Relaxed surfaces of YVO3 (Pnma)

Miller indices refer to the conventional cell with roughly a = 5.6 Å, b = 7.5 Å, c = 5.3 Å. A slab's termination, or an adsorbate's site, needn't be the most stable one. Unless it was free, the lattice is the bulk crystal's, which may come from another functional.

A (121) slab with CO added as an adsorbate (CO37V12Y12, net moment 24 μB), relaxed in r2SCAN+U with the first 19 atoms held:
62
Lattice="7.7521 0 0 -0.5794 10.7942 0 0 0 23.0151" pbc="T T F"
O 6.972 9.036 6.51
O 3.796 1.611 6.642
O -0.143 3.356 6.705
O 3.999 7.006 6.702
O 1.987 5.056 7.007
Y 1.964 2.719 7.409
Y 5.688 2.66 7.494
V 0.128 5.066 7.532
V -0.319 10.418 7.503
V 4.113 0.007 7.562
V 3.808 5.365 7.564
O 1.713 10.048 7.633
O 6.119 0.451 7.688
Y 5.842 7.707 7.78
Y 2.162 7.867 7.775
O 5.847 5.197 7.958
O 0.218 6.924 8.352
O 3.653 3.586 8.577
O 4.158 9.01 8.612
O 0.876 1.339 8.731
O 0.585 4.159 9.247
O 3.225 6.4 9.15
O 7.217 9.55 9.302
O 3.92 0.739 9.382
O 6.055 2.523 9.666
Y 6.031 0.04 9.982
O 5.859 7.258 10.237
Y 1.403 10.736 10.163
V 0.283 2.493 10.256
V 4.156 2.492 10.256
V -0.003 7.883 10.255
V 3.872 7.886 10.256
O 1.888 8.518 10.267
Y 6.334 5.041 10.364
Y 2.275 4.958 10.544
O 2.259 2.463 10.853
O 4.388 4.242 11.129
O -0.032 0.843 11.282
O 0.537 6.252 11.253
O 4.52 9.37 11.362
O 7.444 3.65 11.798
O 4.666 1.391 11.938
O 3.581 6.755 11.895
O -0.23 8.868 12.135
O 1.897 10.573 12.549
Y 5.597 7.903 12.73
Y 1.882 8.047 12.71
O 2.187 4.533 12.838
O 6.018 5.714 12.839
V 4.196 4.97 12.946
Y 2.64 2.306 13.014
V 3.929 10.393 12.956
V -0.139 10.704 12.977
Y 6.358 2.246 13.107
V 0.268 5.273 13.083
O 5.756 10.71 13.511
O 0.724 1.613 13.811
O 3.743 8.751 13.801
O 4.527 3.375 13.869
O 0.697 6.778 13.962
C -0.018 4.408 14.934
O -0.126 4.123 16.028

A (121) slab with CO added as an adsorbate (CO37V12Y12, net moment 24 μB), relaxed in r2SCAN+U with the first 19 atoms held:
62
Lattice="7.7521 0 0 -0.5794 10.7942 0 0 0 23.0151" pbc="T T F"
O 6.972 9.036 6.51
O 3.796 1.611 6.642
O -0.143 3.356 6.705
O 3.999 7.006 6.702
O 1.987 5.056 7.007
Y 1.964 2.719 7.409
Y 5.688 2.66 7.494
V 0.128 5.066 7.532
V -0.319 10.418 7.503
V 4.113 0.007 7.562
V 3.808 5.365 7.564
O 1.713 10.048 7.633
O 6.119 0.451 7.688
Y 5.842 7.707 7.78
Y 2.162 7.867 7.775
O 5.847 5.197 7.958
O 0.218 6.924 8.352
O 3.653 3.586 8.577
O 4.158 9.01 8.612
O 0.878 1.336 8.729
O 0.593 4.149 9.237
O 3.229 6.402 9.153
O 7.216 9.551 9.305
O 3.921 0.74 9.382
O 6.056 2.523 9.663
Y 6.029 0.039 9.983
O 5.857 7.255 10.222
Y 1.405 10.739 10.164
V 0.283 2.492 10.256
V 4.159 2.492 10.256
Y 6.335 5.039 10.348
V -0.01 7.889 10.257
V 3.874 7.89 10.262
O 1.885 8.519 10.28
Y 2.289 4.942 10.532
O 2.263 2.464 10.85
O 4.398 4.244 11.132
O 0.528 6.23 11.214
O -0.032 0.839 11.279
O 4.513 9.378 11.369
O 7.445 3.648 11.788
O 4.664 1.399 11.937
O 3.585 6.767 11.91
O -0.23 8.854 12.158
O 1.886 10.59 12.547
Y 1.893 8.067 12.726
O 2.202 4.532 12.828
Y 5.579 7.913 12.767
O 6.034 5.721 12.879
Y 2.629 2.321 13.017
V 4.21 4.976 12.953
V 0.311 5.352 13.009
V 3.925 10.415 12.955
V -0.145 10.712 12.98
Y 6.352 2.264 13.103
O 5.748 10.721 13.519
O 0.708 1.624 13.812
O 3.703 8.789 13.823
O 4.523 3.373 13.876
O 0.78 6.73 14.018
C 6.375 7.964 15.34
O 6.656 8.014 16.427

A (121) slab with CO added as an adsorbate (CO37V12Y12, net moment 24 μB), relaxed in r2SCAN+U with the first 19 atoms held:
62
Lattice="7.7521 0 0 -0.5794 10.7942 0 0 0 23.0151" pbc="T T F"
O 6.972 9.036 6.51
O 3.796 1.611 6.642
O -0.143 3.356 6.705
O 3.999 7.006 6.702
O 1.987 5.056 7.007
Y 1.964 2.719 7.409
Y 5.688 2.66 7.494
V 0.128 5.066 7.532
V -0.319 10.418 7.503
V 4.113 0.007 7.562
V 3.808 5.365 7.564
O 1.713 10.048 7.633
O 6.119 0.451 7.688
Y 5.842 7.707 7.78
Y 2.162 7.867 7.775
O 5.847 5.197 7.958
O 0.218 6.924 8.352
O 3.653 3.586 8.577
O 4.158 9.01 8.612
O 0.882 1.338 8.726
O 0.594 4.148 9.238
O 3.23 6.4 9.151
O 7.211 9.553 9.303
O 3.923 0.744 9.38
O 6.056 2.52 9.666
Y 6.018 0.026 9.996
Y 1.41 10.733 10.149
O 5.855 7.267 10.229
V -0.005 7.886 10.246
V 0.286 2.49 10.255
V 4.162 2.492 10.258
V 3.868 7.891 10.257
O 1.882 8.513 10.251
Y 6.338 5.045 10.353
Y 2.293 4.94 10.534
O 2.268 2.461 10.858
O 4.403 4.243 11.132
O 0.533 6.228 11.205
O -0.032 0.841 11.275
O 4.461 9.387 11.385
O 7.439 3.65 11.791
O 4.67 1.379 11.948
O 3.584 6.767 11.897
O -0.218 8.849 12.135
O 1.891 10.554 12.508
Y 5.575 7.952 12.73
Y 1.904 8.069 12.706
O 2.21 4.535 12.832
V 4.223 4.993 12.949
O 6.036 5.759 12.865
Y 2.645 2.335 13.032
V 0.308 5.372 13.014
V 3.888 10.473 13.046
V -0.13 10.701 12.959
Y 6.371 2.262 13.096
O 5.775 10.656 13.462
O 0.721 1.61 13.803
O 3.728 8.767 13.809
O 4.557 3.395 13.863
O 0.778 6.75 14.001
C 4.077 0.42 14.934
O 3.969 0.591 16.052

A (121) slab with CO added as an adsorbate (CO37V12Y12, net moment 24 μB), relaxed in r2SCAN+U with the first 19 atoms held:
62
Lattice="7.7521 0 0 -0.5794 10.7942 0 0 0 23.0151" pbc="T T F"
O 6.972 9.036 6.51
O 3.796 1.611 6.642
O -0.143 3.356 6.705
O 3.999 7.006 6.702
O 1.987 5.056 7.007
Y 1.964 2.719 7.409
Y 5.688 2.66 7.494
V 0.128 5.066 7.532
V -0.319 10.418 7.503
V 4.113 0.007 7.562
V 3.808 5.365 7.564
O 1.713 10.048 7.633
O 6.119 0.451 7.688
Y 5.842 7.707 7.78
Y 2.162 7.867 7.775
O 5.847 5.197 7.958
O 0.218 6.924 8.352
O 3.653 3.586 8.577
O 4.158 9.01 8.612
O 0.881 1.338 8.727
O 0.594 4.147 9.238
O 3.23 6.399 9.151
O 7.21 9.552 9.303
O 3.924 0.743 9.38
O 6.055 2.52 9.667
Y 6.017 0.026 9.997
Y 1.41 10.734 10.15
O 5.854 7.268 10.232
V -0.006 7.887 10.247
O 1.882 8.511 10.25
V 0.286 2.491 10.254
V 4.161 2.491 10.258
V 3.869 7.891 10.256
Y 6.337 5.044 10.353
Y 2.292 4.94 10.534
O 2.268 2.459 10.857
O 4.403 4.243 11.132
O 0.533 6.228 11.204
O -0.033 0.841 11.275
O 4.459 9.389 11.39
O 7.443 3.65 11.791
O 4.667 1.379 11.95
O 3.586 6.768 11.897
O -0.221 8.85 12.135
O 1.891 10.553 12.505
Y 5.574 7.949 12.729
Y 1.906 8.071 12.705
O 2.212 4.535 12.833
V 4.223 4.991 12.949
O 6.036 5.759 12.867
Y 2.649 2.332 13.03
V 0.309 5.374 13.013
V 3.889 10.475 13.042
V -0.13 10.699 12.958
Y 6.374 2.258 13.097
O 5.775 10.664 13.466
O 0.727 1.606 13.804
O 3.73 8.768 13.811
O 4.56 3.393 13.861
O 0.781 6.755 13.997
C 4.052 0.401 14.944
O 3.922 0.524 16.066

A (121) slab with CO added as an adsorbate (CO37V12Y12, net moment 24 μB), relaxed in r2SCAN+U with the first 19 atoms held:
62
Lattice="7.7521 0 0 -0.5794 10.7942 0 0 0 23.0151" pbc="T T F"
O 6.972 9.036 6.51
O 3.796 1.611 6.642
O -0.143 3.356 6.705
O 3.999 7.006 6.702
O 1.987 5.056 7.007
Y 1.964 2.719 7.409
Y 5.688 2.66 7.494
V 0.128 5.066 7.532
V -0.319 10.418 7.503
V 4.113 0.007 7.562
V 3.808 5.365 7.564
O 1.713 10.048 7.633
O 6.119 0.451 7.688
Y 5.842 7.707 7.78
Y 2.162 7.867 7.775
O 5.847 5.197 7.958
O 0.218 6.924 8.352
O 3.653 3.586 8.577
O 4.158 9.01 8.612
O 0.876 1.332 8.725
O 0.6 4.144 9.234
O 3.23 6.399 9.152
O 7.215 9.547 9.305
O 3.924 0.737 9.381
O 6.055 2.527 9.667
Y 6.031 0.039 9.981
V 0.287 2.493 10.249
O 5.856 7.256 10.233
Y 1.405 10.739 10.161
V 4.161 2.491 10.26
V -0.005 7.882 10.253
V 3.871 7.888 10.252
O 1.886 8.518 10.275
Y 6.312 5.028 10.372
Y 2.301 4.935 10.533
O 2.264 2.45 10.846
O 4.393 4.215 11.177
O 0.535 6.225 11.208
O -0.03 0.837 11.276
O 4.513 9.37 11.364
O 7.459 3.648 11.785
O 4.665 1.382 11.937
O 3.58 6.76 11.897
O -0.228 8.847 12.161
O 1.894 10.573 12.554
Y 5.58 7.91 12.733
Y 1.894 8.067 12.725
O 2.205 4.532 12.829
O 6.031 5.722 12.834
Y 2.645 2.318 13.008
V 4.174 5.034 13.034
V 0.304 5.354 13.003
V 3.936 10.407 12.953
V -0.137 10.714 12.982
Y 6.354 2.264 13.087
O 5.757 10.712 13.507
O 0.718 1.628 13.801
O 3.737 8.762 13.813
O 4.53 3.361 13.857
O 0.782 6.725 14.008
C 3.827 5.865 14.937
O 3.642 6.138 16.018

A (121) slab with H2O added as an adsorbate (H2O37V12Y12, net moment 24 μB), relaxed in r2SCAN+U with the first 19 atoms held:
63
Lattice="7.7521 0 0 -0.5794 10.7942 0 0 0 23.0151" pbc="T T F"
O 6.972 9.036 6.51
O 3.796 1.611 6.642
O -0.143 3.356 6.705
O 3.999 7.006 6.702
O 1.987 5.056 7.007
Y 1.964 2.719 7.409
Y 5.688 2.66 7.494
V 0.128 5.066 7.532
V -0.319 10.418 7.503
V 4.113 0.007 7.562
V 3.808 5.365 7.564
O 1.713 10.048 7.633
O 6.119 0.451 7.688
Y 5.842 7.707 7.78
Y 2.162 7.867 7.775
O 5.847 5.197 7.958
O 0.218 6.924 8.352
O 3.653 3.586 8.577
O 4.158 9.01 8.612
O 0.875 1.337 8.728
O 0.591 4.151 9.239
O 3.233 6.403 9.157
O 7.22 9.556 9.309
O 3.919 0.74 9.379
O 6.054 2.524 9.664
Y 6.024 0.03 9.984
O 5.858 7.253 10.185
Y 1.403 10.737 10.16
V 0.281 2.492 10.251
V 4.157 2.49 10.251
Y 6.33 5.047 10.346
V -0.023 7.891 10.262
V 3.884 7.889 10.272
O 1.883 8.519 10.288
Y 2.293 4.942 10.524
O 2.259 2.467 10.843
O 4.399 4.244 11.127
O 0.542 6.235 11.22
O -0.044 0.844 11.281
O 4.515 9.373 11.381
O 7.455 3.649 11.792
O 4.648 1.395 11.924
O 3.593 6.766 11.927
O -0.247 8.84 12.167
O 1.863 10.598 12.531
Y 1.88 8.055 12.713
O 2.201 4.529 12.825
O 6.052 5.715 12.844
V 4.227 4.974 12.945
Y 5.551 7.934 12.862
V 3.89 10.422 12.946
Y 2.613 2.317 13.008
V 0.309 5.317 12.981
V -0.167 10.696 12.974
Y 6.34 2.243 13.086
O 5.723 10.716 13.506
O 0.691 1.622 13.811
O 3.641 8.818 13.833
O 4.522 3.365 13.864
O 0.792 6.708 14.049
H -0.349 7.331 14.809
O 6.487 7.77 14.992
H 6.519 8.331 15.767

A (121) slab with H2O added as an adsorbate (H2O37V12Y12, net moment 24 μB), relaxed in r2SCAN+U with the first 19 atoms held:
63
Lattice="7.7521 0 0 -0.5794 10.7942 0 0 0 23.0151" pbc="T T F"
O 6.972 9.036 6.51
O 3.796 1.611 6.642
O -0.143 3.356 6.705
O 3.999 7.006 6.702
O 1.987 5.056 7.007
Y 1.964 2.719 7.409
Y 5.688 2.66 7.494
V 0.128 5.066 7.532
V -0.319 10.418 7.503
V 4.113 0.007 7.562
V 3.808 5.365 7.564
O 1.713 10.048 7.633
O 6.119 0.451 7.688
Y 5.842 7.707 7.78
Y 2.162 7.867 7.775
O 5.847 5.197 7.958
O 0.218 6.924 8.352
O 3.653 3.586 8.577
O 4.158 9.01 8.612
O 0.872 1.329 8.729
O 0.573 4.153 9.244
O 3.226 6.407 9.152
O 7.215 9.556 9.305
O 3.93 0.733 9.384
O 6.057 2.508 9.664
Y 6.046 0.052 9.986
V 4.161 2.493 10.242
O 5.853 7.258 10.238
V -0.001 7.877 10.249
Y 1.414 10.733 10.159
V 0.282 2.488 10.255
V 3.866 7.902 10.258
O 1.884 8.527 10.265
Y 6.328 5.042 10.377
Y 2.256 4.963 10.534
O 2.261 2.462 10.818
O 4.372 4.234 11.124
O 0.536 6.27 11.244
O 0.018 0.838 11.32
O 4.544 9.378 11.373
O 7.441 3.615 11.777
O 3.562 6.759 11.896
O 4.648 1.407 11.953
O -0.26 8.873 12.144
O 1.884 10.569 12.578
Y 5.578 7.836 12.728
O 2.182 4.518 12.812
O 5.97 5.679 12.797
Y 1.845 7.981 12.759
Y 2.719 2.313 12.948
V 4.147 4.979 12.935
V 3.927 10.384 12.964
V -0.185 10.606 12.953
V 0.247 5.216 13.1
Y 6.323 2.362 13.181
O 5.764 10.786 13.559
O 3.758 8.74 13.801
O 4.441 3.372 13.877
O 0.844 1.549 13.971
O 0.618 6.778 13.99
O 7.414 3.852 14.576
H 0.612 2.004 14.793
H 6.97 4.343 15.271

A (121) slab with H2O added as an adsorbate (H2O37V12Y12, net moment 24 μB), relaxed in r2SCAN+U with the first 19 atoms held:
63
Lattice="7.7521 0 0 -0.5794 10.7942 0 0 0 23.0151" pbc="T T F"
O 6.972 9.036 6.51
O 3.796 1.611 6.642
O -0.143 3.356 6.705
O 3.999 7.006 6.702
O 1.987 5.056 7.007
Y 1.964 2.719 7.409
Y 5.688 2.66 7.494
V 0.128 5.066 7.532
V -0.319 10.418 7.503
V 4.113 0.007 7.562
V 3.808 5.365 7.564
O 1.713 10.048 7.633
O 6.119 0.451 7.688
Y 5.842 7.707 7.78
Y 2.162 7.867 7.775
O 5.847 5.197 7.958
O 0.218 6.924 8.352
O 3.653 3.586 8.577
O 4.158 9.01 8.612
O 0.874 1.33 8.732
O 0.578 4.152 9.241
O 3.224 6.405 9.154
O 7.217 9.559 9.306
O 3.93 0.733 9.386
O 6.056 2.509 9.666
Y 6.046 0.053 9.987
V 4.159 2.495 10.246
O 5.853 7.262 10.228
V -0.003 7.877 10.244
Y 1.416 10.732 10.159
V 0.284 2.495 10.251
V 3.867 7.901 10.26
O 1.881 8.522 10.265
Y 6.314 5.045 10.378
Y 2.253 4.967 10.546
O 2.259 2.462 10.827
O 4.366 4.232 11.129
O 0.518 6.254 11.246
O 0.009 0.859 11.328
O 4.545 9.38 11.373
O 7.443 3.633 11.775
O 3.55 6.764 11.893
O 4.644 1.412 11.963
O -0.261 8.885 12.107
O 1.884 10.559 12.574
Y 5.594 7.844 12.74
O 2.193 4.528 12.828
O 5.942 5.7 12.789
Y 1.849 7.998 12.751
V 4.145 4.986 12.942
V -0.183 10.598 12.936
Y 2.718 2.327 12.959
V 3.931 10.388 12.964
V 0.242 5.233 13.109
Y 6.336 2.365 13.18
O 5.768 10.776 13.56
O 3.756 8.744 13.804
O 4.449 3.37 13.883
O 0.827 1.528 13.981
O 0.543 6.842 13.954
O 7.381 3.915 14.54
H 0.662 1.7 14.913
H 6.811 4.41 15.134

A (121) slab with H2O added as an adsorbate (H2O37V12Y12, net moment 24 μB), relaxed in r2SCAN+U with the first 19 atoms held:
63
Lattice="7.7521 0 0 -0.5794 10.7942 0 0 0 23.0151" pbc="T T F"
O 6.972 9.036 6.51
O 3.796 1.611 6.642
O -0.143 3.356 6.705
O 3.999 7.006 6.702
O 1.987 5.056 7.007
Y 1.964 2.719 7.409
Y 5.688 2.66 7.494
V 0.128 5.066 7.532
V -0.319 10.418 7.503
V 4.113 0.007 7.562
V 3.808 5.365 7.564
O 1.713 10.048 7.633
O 6.119 0.451 7.688
Y 5.842 7.707 7.78
Y 2.162 7.867 7.775
O 5.847 5.197 7.958
O 0.218 6.924 8.352
O 3.653 3.586 8.577
O 4.158 9.01 8.612
O 0.878 1.345 8.736
O 0.593 4.144 9.239
O 3.224 6.384 9.157
O 7.212 9.557 9.307
O 3.932 0.754 9.383
O 6.06 2.543 9.667
Y 6.021 0.035 9.995
Y 1.419 10.736 10.142
O 5.857 7.258 10.194
V -0.003 7.879 10.244
V 3.882 7.895 10.234
O 1.887 8.507 10.235
V 0.289 2.495 10.27
V 4.164 2.503 10.277
Y 6.343 5.041 10.34
Y 2.275 4.915 10.533
O 2.275 2.461 10.883
O 4.412 4.258 11.174
O 0.524 6.209 11.195
O 7.704 0.857 11.291
O 4.459 9.378 11.36
O 7.437 3.662 11.821
O 3.58 6.785 11.891
O 4.701 1.448 11.958
O -0.194 8.834 12.123
O 1.884 10.564 12.453
Y 1.931 8.118 12.711
Y 5.572 8.079 12.786
O 2.249 4.551 12.881
V 4.182 5.193 12.878
O 6.021 5.854 12.931
V -0.098 10.665 12.936
V 0.302 5.406 13.023
V 3.891 10.509 13.02
Y 6.441 2.177 13.11
Y 2.667 2.263 13.107
O 5.818 10.572 13.431
O 0.723 1.586 13.813
O 3.698 8.78 13.846
O 4.69 3.553 13.964
O 0.817 6.764 14.005
O 3.974 1.004 14.543
H 4.598 3.579 14.921
H 3.729 0.481 15.309
